Relaxed structures: amorphous Hf63Zr16Al11Y10 oxynitride with 47% N

A learned potential made each cell by melting and quenching, and DFT then relaxed it at 0 K.

A cell of the glass, with its volume free (Al4Hf25N28O32Y4Zr6), relaxed in r2SCAN+rVV10:
99
Lattice="10.9317 0 0 0 10.9317 0 0 0 10.9317" pbc="T T T"
N 8.428 3.939 0.139
O 5.457 10.249 0.081
O 10.448 7.531 0.206
N 1.769 9.941 0.173
O 0.275 4.523 0.343
O 9.971 10.498 0.369
N 3.696 1.373 0.458
Hf 4.052 5.903 0.537
Al 8.246 10.394 0.711
Hf 5.694 1.188 1.104
N 0.871 1.574 1.099
O 6.02 6.115 1.316
Zr 3.522 9.938 1.326
Al 0.518 10.67 1.339
Zr 10.314 3.033 1.547
O 4.409 8.012 1.519
Zr 2.571 2.845 1.581
O 8.837 6.116 1.641
N 7.808 8.872 1.579
O 7.754 0.834 1.695
Hf 7.455 4.627 1.893
Hf 9.65 7.977 2.168
O 6.185 2.9 2.294
N 3.658 5.058 2.593
O 10.743 9.727 2.644
O 5.378 10.669 2.717
N 0.807 3.756 2.913
O 0.391 6.996 2.933
N 8.827 3.508 2.955
O 3.636 2.225 3.129
N 2.587 10.065 3.13
Hf 5.038 6.781 3.168
Hf 1.673 5.563 3.269
Hf 7.015 9.471 3.381
Hf 7.681 1.872 3.602
O 10.329 1.462 3.659
Hf 4.838 3.724 3.856
N 6.339 5.237 3.868
N 8.901 7.87 4.11
O 3.287 7.087 4.265
Hf 0.488 10.8 4.343
N 6.112 7.98 4.446
Y 3.934 0.507 4.488
Al 2.763 8.788 4.519
N 7.771 10.918 4.482
Hf 10.329 3.336 4.602
O 5.872 2.105 4.826
Hf 7.635 6.469 4.974
Zr 10.757 7.293 5.055
N 1.174 5.638 5.219
O 9.249 5.146 5.274
N 1.117 8.834 5.321
O 8.56 2.367 5.417
N 1.912 0.673 5.491
O 4.069 9.491 5.57
N 3.952 3.821 5.783
Hf 3.031 5.619 6.099
O 10.226 10.653 6.122
Hf 8.419 0.532 6.25
N 0.128 3.368 6.545
Hf 5.617 8.571 6.527
O 4.333 6.987 6.82
Y 2.104 2.311 6.938
Hf 5.583 2.663 6.855
N 7.058 6.885 6.937
O 10.003 7.094 6.92
O 7.167 9.903 7.097
Hf 10.057 4.95 7.187
Zr 1.04 9.923 7.17
O 7.232 1.559 7.675
N 4.458 1.437 7.856
O 2.58 5.539 8.015
Y 8.635 8.356 8.086
O 8.34 4.369 8.207
O 1.776 0.459 8.252
O 2.061 8.492 8.269
O 5.59 3.965 8.417
Hf 6.728 5.67 8.495
N 5.135 8.927 8.617
Hf 3.673 7.42 8.693
N 10.564 9.455 8.712
Hf 6.062 10.839 8.933
O 10.811 5.613 8.997
N 2.014 2.89 9.201
N 9.9 1.597 9.449
Zr 8.1 2.62 9.452
Al 9.581 10.713 9.572
Hf 4.208 2.566 9.702
Hf 1.682 4.852 9.734
O 7.987 6.814 9.67
O 5.209 6.378 9.76
N 7.851 10.108 9.792
Hf 1.046 1.306 9.891
Hf 0.974 8.41 10.057
N 6.239 1.812 10.177
N 2.484 6.822 10.447
Hf 9.558 5.695 10.675
N 3.438 4.107 10.925
Y 6.355 8.172 10.887

A cell of the glass, with its volume free (Al5Hf25N29O32Y4Zr6), relaxed in r2SCAN+rVV10:
101
Lattice="10.9008 0 0 0 10.9008 0 0 0 10.9008" pbc="T T T"
Zr 8.704 4.087 0.219
Zr 2.515 1.193 0.293
Hf 6.195 1.862 0.356
Hf 5.453 5.296 0.444
N 4.894 7.31 0.604
N 2.692 9.601 0.629
Hf 0.713 4.114 0.777
N 10.105 8.271 0.817
Hf 8.254 7.083 1.022
O 10.158 2.684 1.126
Hf 2.91 7.567 1.057
O 4.444 1.273 1.237
O 8.623 0.447 1.311
N 9.775 5.522 1.314
N 6.934 8.861 1.395
N 7.308 3.125 1.623
O 1.698 5.713 1.611
Zr 0.794 9.731 1.585
O 2.002 3.152 2.111
O 4.755 4.211 2.091
O 6.653 6.001 2.159
O 1.698 0.578 2.371
Hf 8.446 9.694 2.536
Hf 8.884 2.082 2.706
O 1.755 8.177 2.722
O 3.887 6.612 2.798
Hf 5.686 7.8 2.888
Hf 3.013 4.761 3.02
Y 10.865 6.907 3.036
O 8.636 7.54 3.021
Y 3.966 0.207 3.115
O 4.153 9.041 3.077
O 10.465 9.392 3.342
Hf 6.521 4.253 3.368
Hf 1.404 2.135 3.803
N 8.724 0.354 4.026
N 10.373 2.729 4.118
Al 3.07 7.689 4.098
O 7.076 9.185 4.118
O 7.906 3.118 4.175
O 2.068 6.107 4.413
O 5.481 1.195 4.505
N 2.666 3.574 4.656
O 7.442 5.583 4.726
N 2.727 0.978 4.798
Al 10.027 10.091 4.894
O 5.248 4.045 4.984
N 5.064 7.387 4.957
Hf 8.236 7.518 5.105
Al 9.586 1.547 5.323
N 10.144 6.663 5.262
Zr 6.965 0.148 5.404
Y 9.482 4.495 5.442
N 2.525 8.593 5.625
Hf 3.992 2.3 5.726
N 0.063 0.436 5.833
Hf 5.736 5.789 6.083
Hf 2.215 5.015 6.212
N 9.228 9.069 6.174
Hf 2.071 10.438 6.172
N 8.152 1.395 6.412
Hf 4.483 8.615 6.61
N 4.06 10.658 6.622
O 0.427 4.201 6.667
N 7.156 7.163 6.939
Hf 0.108 7.749 6.959
N 3.97 5.846 7.228
O 6.415 9.917 7.189
N 2.848 3.272 7.416
O 8.781 4.441 7.506
O 5.337 2.149 7.623
Al 10.507 0.099 7.692
O 1.53 6.498 7.662
O 6.286 4.628 7.831
N 0.918 9.627 7.849
Y 7.564 2.712 7.959
Hf 8.13 9.008 7.983
Hf 4.848 0.329 8.366
Zr 7.951 6.014 8.437
Hf 0.821 3.36 8.501
Hf 4.423 4.065 8.467
N 9.685 7.328 8.513
N 10.597 1.758 8.582
Al 3.11 6.741 8.746
N 4.06 8.535 8.706
N 9.139 10.448 8.89
N 3.156 0.515 9.416
Hf 2.309 9.475 9.434
O 7.238 8.04 9.62
N 10.721 4.688 9.858
O 3.892 5.45 9.882
O 6.032 0.057 10.104
O 7.992 2.265 10.072
N 1.864 7.395 10.113
Hf 10.82 6.822 10.192
Zr 9.65 0.86 10.254
O 5.353 3.322 10.26
O 1.86 2.984 10.363
N 7.397 5.547 10.505
Hf 5.772 8.886 10.571
O 0.604 0.165 10.881

A cell of the glass, with its volume free (Al4Hf24N28O32Y4Zr7), relaxed in r2SCAN+rVV10:
99
Lattice="10.8894 0 0 0 10.8894 0 0 0 10.8894" pbc="T T T"
Al 1.821 5.875 0.3
N 4.314 9.031 0.408
Hf 5.191 7.17 0.513
O 6.477 0.191 0.602
O 1.572 7.532 0.709
N 9.823 10.817 0.695
O 3.863 1.037 0.757
Y 8.384 7.021 0.845
Hf 0.1 9.036 0.866
O 6.743 2.758 1.002
Hf 8.239 1.071 1.189
Hf 2.744 2.836 1.322
O 8.305 4.824 1.315
Hf 10.208 3.935 1.383
O 0.762 2.584 1.564
Hf 2.982 10.194 1.595
O 2.28 4.867 1.677
Hf 5.467 1.502 1.986
Hf 6.242 4.59 1.999
N 4.468 3.482 2.311
N 6.064 6.722 2.333
O 9.539 8.198 2.279
O 9.26 2.334 2.519
N 1.098 9.65 2.596
O 2.442 1.106 2.749
Y 0.213 0.878 2.861
O 10.729 4.893 3.039
N 7.231 0.615 3.063
O 3.077 7.055 3.229
Hf 1.695 5.608 3.439
N 3.851 9.643 3.615
N 6.756 3.652 3.843
Hf 4.92 7.465 3.924
N 4.881 1.415 3.979
Al 9.735 7.986 3.984
Zr 2.017 8.718 4.175
O 0.492 7.201 4.268
Zr 8.257 2.109 4.395
Hf 4.802 3.488 4.418
O 8.784 6.608 4.602
Zr 6.065 10.688 4.585
Hf 3.107 0.615 4.666
O 10.007 1.023 4.832
N 5.127 5.667 4.958
Hf 7.358 5.305 5.134
O 1.748 2.034 5.187
N 2.168 4.699 5.2
O 5.783 8.703 5.333
O 9.081 9.027 5.34
N 8.819 3.801 5.569
N 1.538 10.174 5.605
Y 10.613 5.324 5.739
N 7.168 0.894 6.032
N 2.992 7.675 6.107
O 4.495 0.123 6.198
N 4.364 2.978 6.421
Al 2.512 3.198 6.425
Hf 3.627 5.789 6.425
Al 8.628 7.565 6.411
Zr 0.382 0.952 6.459
N 7.603 6.059 6.934
Hf 4.214 9.125 6.916
N 10.331 7.175 7.049
Zr 8.526 10.454 7.123
Zr 0.897 8.678 7.219
Hf 5.685 1.713 7.372
Hf 8.76 3.449 7.541
N 9.535 1.589 7.619
O 1.796 2.064 7.642
O 7.74 8.573 7.62
N 10.541 4.447 7.856
O 2.603 4.559 7.884
N 10.595 10.22 7.905
O 5.004 5.788 7.953
O 2.644 9.706 8.19
N 6.777 3.149 8.474
Hf 6.638 6.987 8.512
N 5.035 8.437 8.587
O 4.974 0.521 8.849
O 1.307 7.376 8.839
Hf 10.335 6.325 8.997
Hf 1.114 3.569 9.099
O 7.879 10.755 9.076
Hf 4.284 4.608 9.428
Hf 9.97 0.658 9.548
Y 2.771 0.826 9.456
O 8.368 5.622 9.536
O 0.69 1.735 9.835
Zr 2.786 8.442 9.873
Hf 6.102 9.886 9.912
N 2.997 3.191 10.193
Hf 7.449 3.9 10.237
O 3.408 6.245 10.35
O 9.935 7.764 10.44
N 6.819 7.952 10.483
O 9.02 2.503 10.597
N 0.346 4.952 10.564
N 5.8 5.118 10.767
N 1.76 10.051 10.764

A cell of the glass, with its volume free (Al4Hf25N28O32Y4Zr6), relaxed in r2SCAN+rVV10:
99
Lattice="10.8971 0 0 0 10.8971 0 0 0 10.8971" pbc="T T T"
Hf 5.931 8.951 0.04
O 6.116 4.917 0.437
O 10.584 9.491 0.444
O 3.958 3.218 0.476
N 2.463 0.095 0.557
O 6.755 2.001 0.616
N 0.728 4.494 0.597
O 1.3 7.127 0.599
O 10.476 1.697 0.816
N 9.485 7.116 0.787
Hf 3.241 7.22 0.975
N 8.702 4.414 1.074
Y 4.637 1.204 1.24
N 7.007 7.659 1.36
Hf 8.699 9.092 1.409
Hf 2.547 4.167 1.73
O 5.78 10.117 1.838
Hf 6.899 3.599 1.895
Hf 10.7 5.876 2.052
Al 10.282 0.761 2.278
O 8.653 0.069 2.354
O 3.495 8.639 2.353
Hf 2.262 10.192 2.383
N 3.587 5.777 2.464
O 2.604 2.587 2.882
O 5.425 2.411 3.01
Zr 7.576 6.694 3.085
N 0.412 10.388 3.192
O 0.958 4.698 3.384
O 0.776 7.276 3.401
N 6.342 5.014 3.482
O 9.34 5.598 3.528
O 8.873 8.377 3.48
N 3.635 0.164 3.587
O 7.982 2.887 3.578
Hf 5.11 9.469 3.585
O 10.226 1.711 3.756
Hf 8.036 0.843 4.217
Hf 4.655 6.182 4.161
N 6.243 7.741 4.198
Zr 3.865 2.042 4.27
Hf 10.65 8.675 4.395
Y 10.113 3.738 4.523
Al 0.09 0.442 4.826
O 3.777 8.144 4.791
N 6.384 10.669 4.857
Hf 6.885 3.808 5.105
Hf 1.452 6.025 5.139
N 9.321 10.435 5.272
N 3.343 5.137 5.369
Y 7.542 8.793 5.669
O 5.305 2.658 5.813
O 1.098 9.89 5.754
N 10.618 7.36 6.013
N 7.9 1.896 6.154
O 8.541 4.496 6.19
N 0.379 4.695 6.222
N 0.268 1.53 6.32
O 2.872 2.393 6.301
O 5.885 5.157 6.282
Hf 6.076 0.75 6.744
Hf 3.769 8.571 6.688
O 4.189 10.711 6.744
Hf 4.092 4.119 6.913
O 2.287 7.207 6.869
Hf 2.143 0.511 6.96
O 5.53 7.889 7.064
Zr 9.387 0.517 7.171
O 8.24 7.346 7.274
Hf 9.821 5.77 7.412
Hf 1.012 3.138 7.543
Zr 0.647 8.441 7.497
N 7.403 10.345 7.707
Zr 7.999 3.209 8.004
Hf 6.504 6.311 7.995
O 2.385 9.535 8.081
O 2.517 4.334 8.257
O 6.32 2.125 8.388
N 10.182 9.862 8.37
N 1.75 1.296 8.715
O 5.1 4.857 8.693
Hf 8.313 8.921 8.802
N 10.722 4.21 8.861
N 8.098 5.121 8.876
N 0.065 7.051 8.998
N 9.083 1.853 9.107
N 6.837 7.549 9.586
Zr 1.359 5.432 9.678
Hf 3.359 10.282 9.798
Hf 7.095 0.851 9.925
N 5.216 0.059 10.097
Y 0.207 0.365 10.069
Al 4.671 4.517 10.385
N 4.005 8.438 10.4
O 3.244 5.539 10.637
N 7.884 9.942 10.578
Hf 9.961 3.426 10.744
Al 10.818 7.861 10.69
Hf 7.788 6.091 10.836

A cell of the glass, with its volume free (Al5Hf25N29O32Y4Zr6), relaxed in r2SCAN+rVV10:
101
Lattice="10.8816 0 0 0 10.8816 0 0 0 10.8816" pbc="T T T"
Hf 7.712 7.255 0.041
O 2.595 2.101 0.338
O 8.142 3.46 0.258
O 4.463 7.64 0.41
Y 10.181 9.916 0.386
Al 6.975 0.343 0.456
O 3.545 10.218 0.642
Y 4.57 3.524 0.686
O 0.702 4.835 0.688
N 1.136 7.992 0.825
Hf 9.889 3.383 1.136
N 6.471 9.636 1.206
O 9.178 8.152 1.252
N 3.491 5.42 1.415
Hf 10.63 6.649 1.426
O 5.982 1.41 1.501
O 0.794 0.186 1.691
N 6.916 7.014 1.874
Al 2.081 1.617 2.034
Hf 4.818 6.778 2.149
O 6.199 4.365 2.165
Hf 2.104 9.302 2.21
O 9.035 10.486 2.34
O 9.24 4.979 2.423
Hf 1.997 4.602 2.518
Zr 4.937 10.564 2.518
O 3.375 2.834 2.569
O 8.999 2.264 2.698
N 0.659 2.805 2.756
Hf 7.757 8.899 2.765
O 2.961 0.26 2.851
N 3.893 8.519 3.017
Hf 10.35 0.857 3.218
Y 6.853 2.454 3.175
Hf 7.402 5.574 3.232
N 0.608 6.011 3.289
O 0.818 9.027 3.695
O 5.119 1.217 4.046
N 8.875 7.431 4.035
N 6.297 9.706 4.088
O 3.064 4.717 4.173
Zr 10.302 4.3 4.312
N 5.749 6.583 4.279
Hf 3.712 2.699 4.564
Hf 10.822 7.521 4.612
N 5.569 3.73 4.724
Hf 4.81 8.317 4.822
O 10.09 0.233 5.035
N 8.325 4.696 5.148
O 2.292 1.494 5.186
O 7.644 1.728 5.278
Hf 4.452 5.394 5.499
Zr 5.975 0.25 5.719
N 10.407 2.794 5.938
N 10.866 5.713 5.899
Zr 8.243 6.742 5.987
N 3.34 7.139 6.074
Al 9.149 1.186 6.185
Zr 6.8 3.543 6.23
O 4.474 9.791 6.225
N 2.94 4.126 6.54
Zr 1.177 1.527 6.745
O 6.675 7.814 6.818
N 9.617 8.251 6.837
O 1.6 10.203 6.845
N 5.323 1.918 7.036
Hf 1.751 5.734 6.975
Hf 9.734 4.191 7.335
N 5.577 4.922 7.261
N 7.383 10.862 7.25
Hf 3.074 8.86 7.42
N 10.099 0.679 7.766
N 8.563 5.854 7.87
Hf 0.003 9.688 7.879
Hf 7.897 9.08 7.968
Hf 4.025 3.399 8.099
O 1.286 7.617 8.144
N 8.208 2.879 8.331
Hf 5.864 6.623 8.396
Hf 6.561 1.392 8.545
N 2.26 2.035 8.483
N 0.413 4.901 8.501
Hf 10.178 6.804 8.684
O 4.123 7.513 8.775
N 3.673 10.12 8.868
Al 9.454 1.628 9.276
N 6.727 8.306 9.447
O 9.509 8.756 9.365
O 5.752 3.067 9.635
N 3.245 4.531 9.624
Al 7.328 3.973 9.714
O 0.814 10.267 9.683
Hf 1.402 3.5 9.815
Hf 2.486 0.399 9.937
O 5.824 0.29 9.989
O 6.7 5.629 9.998
Hf 4.955 9.282 10.227
O 8.435 0.521 10.307
N 10.666 2.351 10.408
O 9.491 6.242 10.524
Y 2.732 6.596 10.484

A cell of the glass, with its volume free (Al4Hf25N28O32Y4Zr6), relaxed in r2SCAN+rVV10:
99
Lattice="10.926 0 0 0 10.926 0 0 0 10.926" pbc="T T T"
N 6.386 4.781 0.086
N 4.079 6.64 0.174
Hf 2.417 2.201 0.345
Y 1.107 9.992 0.263
Hf 9.581 1.933 0.401
N 0.085 6.234 0.412
Hf 6.169 2.493 0.455
O 2.185 4.811 0.508
N 0.36 3.037 0.556
N 4.189 2.91 0.847
N 5.308 8.953 0.906
N 8.172 6.909 0.978
O 2.143 8.26 1.352
N 2.188 0.595 1.627
O 10.325 9.067 1.572
Al 6.215 10.399 1.586
Hf 0.631 4.621 2.022
Zr 4.003 7.783 2.003
N 7.207 2.956 2.092
Hf 7.479 4.993 2.077
Hf 9.929 7.16 2.134
N 9.813 1.128 2.231
O 9.496 4.927 2.339
O 5.729 6.329 2.306
O 5.28 0.744 2.635
O 7.409 9.853 2.808
Al 3.552 0.174 2.878
Hf 9.488 10.271 2.966
Zr 0.847 1.427 3.072
O 0.596 6.355 3.122
Al 6.081 2.239 3.303
O 3.838 9.414 3.361
N 1.416 3.436 3.577
O 3.353 6.643 3.867
O 4.897 3.45 3.985
O 9.139 7.806 4.011
Hf 5.214 5.813 4.203
N 0.254 10.57 4.192
N 2.716 1.038 4.253
O 7.159 5.064 4.257
O 7.1 2.139 4.736
Hf 7.158 8.916 4.777
Hf 3.143 2.856 4.929
O 8.817 10.233 4.987
Y 1.251 6.063 5.077
N 5.62 7.595 5.103
Hf 3.55 8.356 5.2
N 1.538 8.564 5.394
O 10.425 4.635 5.714
Y 8.77 5.982 5.717
Hf 10.367 8.924 5.667
O 6.358 10.538 5.672
Hf 1.685 10.806 5.698
Zr 8.179 0.957 6.033
Hf 6.184 3.464 6.006
O 4.768 5.008 6.07
O 2.154 4.259 6.198
O 3.612 10.146 6.159
N 10.095 1.509 6.32
N 4.606 2.126 6.369
Al 4.972 0.27 6.484
O 10.717 7.106 6.53
N 8.019 8.099 6.535
Hf 0.349 3.086 6.607
O 2.005 1.725 6.781
N 3.291 7.197 6.985
O 7.269 4.955 7.069
O 7.275 2.371 7.329
N 0.358 9.959 7.292
Y 5.844 6.843 7.382
Zr 3.148 5.3 7.686
Hf 1.524 8.043 7.787
N 8.376 10.887 8.029
Hf 10.359 0.573 8.217
N 5.034 0.264 8.328
Zr 3.727 1.918 8.339
Hf 7.979 8.818 8.399
O 0.135 2.802 8.555
O 4.877 5.349 8.731
N 1.475 6.08 8.773
Hf 6.879 1.099 8.997
N 5.934 8.539 9.048
Hf 7.427 4.4 9.147
O 5.443 2.835 9.229
N 7.512 6.605 9.188
O 2.745 3.63 9.256
O 9.741 8.448 9.295
O 9.512 4.799 9.392
N 2.332 8.785 9.566
O 2.691 0.854 9.803
Hf 0.576 4.418 9.81
Zr 4.598 9.748 9.866
N 7.998 2.561 10.097
Hf 9.341 6.709 10.147
O 10.484 0.489 10.274
Hf 4.252 4.639 10.615
Hf 2.075 6.983 10.703
N 6.311 0.378 10.884
Hf 6.27 7.089 10.873
